Relaxed surfaces of Bi2CaSe4 (Pm)

Miller indices refer to the conventional cell with roughly a = 7.3 Å, b = 4.2 Å, c = 13.7 Å, beta = 100.3°. A slab's termination, or an adsorbate's site, needn't be the most stable one. Unless it was free, the lattice is the bulk crystal's, which may come from another functional.

A (001) slab (4 Bi, 2 Ca and 8 Se atoms), relaxed in r2SCAN with the first 6 atoms held:
14
Lattice="4.1792 0 0 0 7.2994 0 0 0 25.5734" pbc="T T F"
Se 0 2.507 11.034
Se 2.09 6.085 11.018
Bi 0 0 12.817
Ca 2.09 3.691 12.79
Se 2.09 1.202 14.407
Se 0 4.978 14.434
Se 2.09 3.659 7.542
Se 0 0.031 7.564
Bi 2.09 1.249 9.073
Bi 0 4.867 9.067
Ca 2.09 6.121 16.446
Bi 0 2.382 16.808
Se 0 0.041 17.987
Se 2.09 3.651 18.107
